Relaxed crystal structures

BiOS (I4/mmm), relaxed in vdW-DF3-opt2:
{"group": "I4/mmm", "cell": {"a": 3.937, "c": 14.629}, "sites": [["Bi", "4e", 0, 0, 0.1623], ["O", "4d", 0, 0.5, 0.25], ["S", "4e", 0, 0, 0.4287]]}

BiCuO2 (P21/m), relaxed in vdW-DF3-opt2:
{"group": "P2_1/m", "cell": {"a": 6.091, "b": 3.609, "c": 6.635, "beta": 116.75}, "sites": [["Bi", "2e", 0.0777, 0.25, 0.2695], ["Cu", "2e", 0.4697, 0.25, 0.8337], ["O", "2e", 0.1331, 0.25, 0.6952], ["O", "2e", 0.7988, 0.25, 0.9147]]}

Bi2OS2 (P4/nmm), relaxed in vdW-DF3-opt2:
{"group": "P4/nmm", "origin": 2, "cell": {"a": 3.965, "c": 13.936}, "sites": [["Bi", "2c", 0.25, 0.25, 0.0908], ["Bi", "2c", 0.25, 0.25, 0.6319], ["O", "2a", 0.75, 0.25, 0], ["S", "2c", 0.25, 0.25, 0.3952], ["S", "2c", 0.25, 0.25, 0.813]]}

Bi2Sb2S3 (R-3m), relaxed in vdW-DF3-opt2:
{"group": "R-3m", "cell": {"a": 4.138, "c": 38.708}, "sites": [["Bi", "6c", 0, 0, 0.2872], ["Sb", "6c", 0, 0, 0.1459], ["S", "3a", 0, 0, 0], ["S", "6c", 0, 0, 0.416]]}

Bi4Te3S3 (R3m), relaxed in vdW-DF3-opt2:
{"group": "R3m", "cell": {"a": 4.206, "c": 58.786}, "sites": [["Bi", "3a", 0, 0, 0], ["Bi", "3a", 0, 0, 0.1002], ["Bi", "3a", 0, 0, 0.4936], ["Bi", "3a", 0, 0, 0.6064], ["Te", "3a", 0, 0, 0.1915], ["Te", "3a", 0, 0, 0.4027], ["Te", "3a", 0, 0, 0.9086], ["S", "3a", 0, 0, 0.3034], ["S", "3a", 0, 0, 0.6898], ["S", "3a", 0, 0, 0.7975]]}

Bi2OSe2 (P4/nmm), relaxed in vdW-DF3-opt2:
{"group": "P4/nmm", "origin": 2, "cell": {"a": 4.058, "c": 14.686}, "sites": [["Bi", "2c", 0.25, 0.25, 0.0842], ["Bi", "2c", 0.25, 0.25, 0.6357], ["O", "2a", 0.75, 0.25, 0], ["Se", "2c", 0.25, 0.25, 0.4029], ["Se", "2c", 0.25, 0.25, 0.8171]]}

LaBiOS2 (P4/nmm), relaxed in vdW-DF3-opt2:
{"group": "P4/nmm", "origin": 2, "cell": {"a": 4.034, "c": 13.95}, "sites": [["La", "2c", 0.25, 0.25, 0.0895], ["Bi", "2c", 0.25, 0.25, 0.63], ["O", "2a", 0.75, 0.25, 0], ["S", "2c", 0.25, 0.25, 0.3921], ["S", "2c", 0.25, 0.25, 0.8099]]}

NdBiOS2 (P4/nmm), relaxed in vdW-DF3-opt2:
{"group": "P4/nmm", "origin": 2, "cell": {"a": 3.991, "c": 13.958}, "sites": [["Nd", "2c", 0.25, 0.25, 0.0869], ["Bi", "2c", 0.25, 0.25, 0.6318], ["O", "2a", 0.75, 0.25, 0], ["S", "2c", 0.25, 0.25, 0.3934], ["S", "2c", 0.25, 0.25, 0.8123]]}

BiS2 (C2/m), relaxed in vdW-DF3-opt2:
{"group": "C2/m", "cell": {"a": 15.898, "b": 4.019, "c": 11.315, "beta": 127.89}, "sites": [["Bi", "4i", 0.1018, 0, 0.376], ["Bi", "4i", 0.2064, 0, 0.1114], ["S", "4i", 0.1537, 0, 0.8375], ["S", "4i", 0.2855, 0, 0.6522], ["S", "4i", 0.4231, 0, 0.4674], ["S", "4i", 0.4638, 0, 0.0524]]}

AgBiO2 (P21/m), relaxed in vdW-DF3-opt2:
{"group": "P2_1/m", "cell": {"a": 6.599, "b": 3.576, "c": 6.695, "beta": 115.16}, "sites": [["Ag", "2e", 0.0252, 0.25, 0.1816], ["Bi", "2e", 0.4403, 0.25, 0.7382], ["O", "2e", 0.3699, 0.25, 0.3074], ["O", "2e", 0.6839, 0.25, 0.0843]]}

LiBiO2 (P4/nmm), relaxed in vdW-DF3-opt2:
{"group": "P4/nmm", "origin": 2, "cell": {"a": 3.463, "c": 9.293}, "sites": [["Li", "2a", 0.75, 0.25, 0], ["Bi", "2c", 0.25, 0.25, 0.3169], ["O", "2c", 0.25, 0.25, 0.0959], ["O", "2c", 0.25, 0.25, 0.6721]]}
